Relaxed structures: F-43m BN(110) on Fm-3m ZrO2(110)

2 cells of BN(110) on 1 of ZrO2(110), with [001] along [1-10]; the film is strained by −0.5% and −0.5% in the plane and +0.2% along its normal. The learned potential PET-MAD placed the film on the substrate, for up to three pairs of terminations. DFT then relaxed up to 6 Å on each side of the interface, with the rest of the substrate held and the rest of the film rigid, and the same atoms of each slab alone.

The strained slab of F-43m BN(110) alone (22 B and 22 N atoms), relaxed in r2SCAN+rVV10:
44
Lattice="3.5926 0 0 0 5.0807 0 0 0 25.92" pbc="T T F"
N 0.513 2.231 6.569
N 0.513 4.771 6.569
B 1.176 0.961 6.784
B 1.176 3.501 6.784
N 2.273 0.961 7.82
B 3.147 2.231 7.794
N 2.274 3.501 7.82
B 3.147 4.771 7.795
B 1.354 0.96 9.14
N 0.459 2.231 9.128
B 1.354 3.501 9.14
N 0.459 4.771 9.128
N 2.26 0.961 10.401
B 3.158 2.231 10.401
N 2.26 3.501 10.401
B 3.158 4.771 10.401
B 1.362 0.961 11.68
N 0.464 2.231 11.68
B 1.362 3.501 11.68
N 0.464 4.771 11.68
N 2.26 0.961 12.96
B 3.158 2.231 12.96
N 2.26 3.501 12.96
B 3.158 4.771 12.96
B 1.362 0.961 14.24
N 0.464 2.231 14.24
B 1.362 3.501 14.24
N 0.464 4.771 14.24
N 2.26 0.961 15.519
B 3.158 2.231 15.519
N 2.26 3.501 15.519
B 3.158 4.771 15.519
B 1.358 0.961 16.772
N 0.462 2.231 16.79
B 1.358 3.502 16.772
N 0.462 4.771 16.79
N 2.278 0.961 18.096
B 3.154 2.232 18.114
N 2.278 3.502 18.096
B 3.154 4.772 18.114
B 1.172 0.961 19.124
B 1.172 3.502 19.124
N 0.514 2.232 19.348
N 0.514 4.772 19.348
